Relaxed structures: P42/mnm TaO2(101) on Fd-3m ZnAl2O4(111)

2 cells of TaO2(101) on 2 of ZnAl2O4(111), with [10-1] along [1-10]; the film is strained by −0.2% and −0.2% in the plane and +0.4% along its normal. The learned potential PET-MAD placed the film on the substrate, for up to three pairs of terminations. DFT then relaxed up to 6 Å on each side of the interface, with the rest of the substrate held and the rest of the film rigid, and the same atoms of each slab alone.

The interface (32 Al, 104 O, 20 Ta and 16 Zn atoms), relaxed in r2SCAN+rVV10:
172
Lattice="-2.85 4.9364 0 -8.5501 -4.9364 0 0 0 44.8" pbc="T T F"
Al -5.715 3.277 7.275
Zn -5.801 -3.349 7.859
Zn -2.774 1.69 7.928
O -2.883 -0.165 8.124
O -7 2.537 8.142
O -4.432 2.521 8.132
O -9.844 -2.392 8.347
O -7.229 -2.381 8.316
O -8.526 -0.133 8.319
O -5.674 0.014 8.418
O -0.029 -0.017 8.407
Al -8.518 -3.272 9.242
Al -9.942 -0.804 9.241
Al -7.149 -0.836 9.228
Al -4.36 -0.798 9.387
Al -1.331 -0.769 9.404
Al -5.722 1.559 9.389
O -2.847 -1.644 10.211
O -8.536 -1.638 10.309
O -7.304 -4.216 10.469
O -5.671 -1.467 10.492
O -1.295 0.715 10.489
O -6.956 0.76 10.495
O -4.398 0.752 10.464
O -2.877 3.458 10.49
Zn -5.745 -3.315 11.095
Zn -2.809 1.67 11.135
Al -8.531 -4.925 11.672
Al -5.725 -0.014 11.693
Zn -8.555 -1.647 12.209
Zn -2.846 -1.642 12.227
O -8.55 -3.478 12.921
O -10.137 -0.729 12.921
O -6.963 -0.729 12.921
O -4.437 -0.729 12.921
O -1.263 -0.729 12.921
O -5.7 1.459 12.921
O -5.7 -3.291 13.054
O -2.85 1.645 13.054
Al -7.125 -4.114 14.019
Al -5.7 -1.646 14.019
Al -7.125 0.823 14.019
Al -4.275 0.823 14.019
Al -1.425 0.823 14.019
Al -2.85 3.291 14.019
O -5.7 0 14.984
O 0 0 14.984
O -6.963 -2.562 15.116
O -4.437 -2.562 15.116
O -8.55 0.187 15.116
O -2.85 0.187 15.116
O -4.113 2.375 15.116
O -1.587 2.375 15.116
Zn -8.55 -1.645 15.764
Zn -2.85 -1.646 15.764
Al -5.7 -3.291 16.346
Al -2.85 1.645 16.346
Zn -5.7 0 16.928
Zn 0 0 16.928
O -6.963 -4.02 17.576
O -5.7 -1.833 17.576
O -7.287 0.916 17.576
O -4.113 0.916 17.576
O -1.587 0.916 17.576
O -2.85 3.104 17.576
O -8.55 -1.645 17.708
O -2.85 -1.646 17.708
Al -7.125 -2.468 18.673
Al -4.275 -2.468 18.673
Al -8.55 0 18.673
Al -2.85 0 18.673
Al -4.275 2.468 18.673
Al -1.425 2.468 18.673
O -5.7 -3.291 19.638
O -2.85 1.645 19.638
O -8.55 -3.104 19.77
O -9.813 -0.916 19.77
O -7.287 -0.916 19.77
O -4.113 -0.916 19.77
O -1.587 -0.916 19.77
O -5.7 1.833 19.77
Zn -5.696 0.001 20.402
Zn -0.008 -0.003 20.394
Al -8.541 -1.634 21
Al -5.693 3.289 20.967
Zn -5.715 -3.3 21.553
Zn -2.83 1.652 21.553
O -2.838 -0.178 22.179
O -6.979 2.532 22.203
O -4.416 2.56 22.174
O -9.807 -2.357 22.322
O -7.286 -2.37 22.279
O -8.548 -0.185 22.271
O -5.722 -0.048 22.363
O -0.023 0.017 22.354
Al -8.534 -3.293 23.34
Al -4.223 -0.855 23.299
Al -9.989 -0.79 23.346
Al -7.092 -0.815 23.35
Al -1.462 -0.838 23.297
Al -5.681 1.673 23.292
O -4.407 0.733 24.248
O -5.683 3.28 24.219
O -7.293 -4.206 24.369
O -2.901 3.561 24.432
O -8.465 -1.553 24.456
O -5.627 -1.483 24.541
O -6.905 0.69 24.508
O -1.259 0.758 24.468
Zn -8.572 1.561 24.932
Zn -2.899 1.701 24.903
Al -5.431 0.123 25.662
Ta -0.182 0.018 26.073
O -7.972 -3.155 26.459
O -9.961 -0.823 26.482
Ta -8.149 -1.314 26.593
O -3.87 -0.421 26.57
O -5.462 1.627 26.707
O -8.064 0.881 27.015
Ta -4.232 -2.24 27.17
O -6.202 -1.085 27.172
O -1.515 1.019 27.435
Ta -3.4 1.532 27.388
O -3.645 3.52 27.433
O -8.639 -1.411 28.566
O -7.639 -4.026 28.856
O -3.366 -1.738 28.885
O -4.523 0.887 28.986
Ta -8.662 0.614 29.065
Ta -9.416 -3.236 29.329
Ta -5.218 -0.908 29.255
Ta -4.331 2.911 29.409
O -1.596 0.085 30.138
O -6.9 0.24 30.081
O -2.504 2.966 30.129
O -5.858 -2.488 30.222
O -8.445 -2.821 31.149
O -9.421 -0.104 31.138
O -4.243 -0.476 31.214
O -5.17 2.262 31.256
Ta -6.586 -3.228 31.824
Ta -10.149 -1.992 31.823
Ta -2.311 -0.76 31.824
Ta -5.874 0.476 31.823
O -6.611 -1.302 32.58
O -2.336 1.166 32.58
O -7.529 1.46 32.58
O -3.254 3.928 32.58
O -7.445 -3.687 33.598
O -9.324 -1.483 33.603
O -3.17 -1.219 33.598
O -5.049 0.985 33.603
Ta -7.558 -1.734 34.449
Ta -10.959 -0.402 34.447
Ta -3.283 0.734 34.449
Ta -6.684 2.066 34.447
O -5.661 -2.095 34.941
O -7.323 0.239 34.943
O -1.386 0.373 34.941
O -3.048 2.707 34.943
O -8.293 -2.428 36.288
O -9.983 -0.112 36.276
O -4.018 0.041 36.288
O -5.708 2.357 36.276
Ta -4.738 -1.836 36.707
Ta -7.998 -0.43 36.71
Ta -0.463 0.632 36.707
Ta -3.723 2.038 36.71
O -6.371 -0.884 37.487
O -8.001 1.463 37.485
O -2.096 1.584 37.487
O -3.726 3.932 37.485

The strained slab of P42/mnm TaO2(101) alone (40 O and 20 Ta atoms), relaxed in r2SCAN+rVV10:
60
Lattice="-2.85 4.9364 0 -8.5501 -4.9364 0 0 0 25.6" pbc="T T F"
O -8.213 -3.048 7.012
O -3.938 -0.58 7.012
O -9.84 -0.635 7.645
O -5.565 1.833 7.645
Ta -8.265 -1.495 8.121
Ta -3.99 0.974 8.122
Ta -8.652 -4.513 8.249
Ta -4.377 -2.044 8.249
O -6.327 -1.306 8.622
O -2.052 1.162 8.622
O -7.994 1.127 8.792
O -3.719 3.595 8.792
O -7.668 -4.188 9.967
O -3.393 -1.72 9.966
O -8.682 -1.29 10.06
O -4.407 1.178 10.06
Ta -9.399 -3.134 10.316
Ta -5.124 -0.665 10.316
Ta -8.653 0.661 10.598
Ta -4.378 3.129 10.599
O -5.841 -2.315 11.236
O -1.568 0.154 11.236
O -6.811 0.312 11.285
O -2.536 2.781 11.284
O -8.503 -2.767 12.34
O -4.228 -0.298 12.34
O -9.494 -0.067 12.457
O -5.221 2.401 12.456
Ta -6.566 -3.072 12.98
Ta -10.128 -1.836 12.979
Ta -2.291 -0.604 12.98
Ta -5.853 0.632 12.979
O -6.59 -1.146 13.736
O -2.315 1.322 13.736
O -7.508 1.616 13.736
O -3.233 4.084 13.736
O -7.424 -3.531 14.754
O -9.303 -1.327 14.76
O -3.149 -1.063 14.754
O -5.029 1.141 14.76
Ta -7.537 -1.579 15.605
Ta -10.938 -0.247 15.603
Ta -3.262 0.89 15.605
Ta -6.663 2.222 15.603
O -5.64 -1.94 16.097
O -7.302 0.395 16.099
O -1.365 0.529 16.097
O -3.027 2.863 16.099
O -8.272 -2.272 17.444
O -9.962 0.044 17.432
O -3.997 0.196 17.444
O -5.687 2.512 17.432
Ta -8.992 -4.148 17.863
Ta -4.717 -1.68 17.863
Ta -7.977 -0.274 17.866
Ta -3.702 2.194 17.866
O -6.35 -0.728 18.643
O -7.98 1.619 18.641
O -2.075 1.74 18.643
O -3.705 4.088 18.641
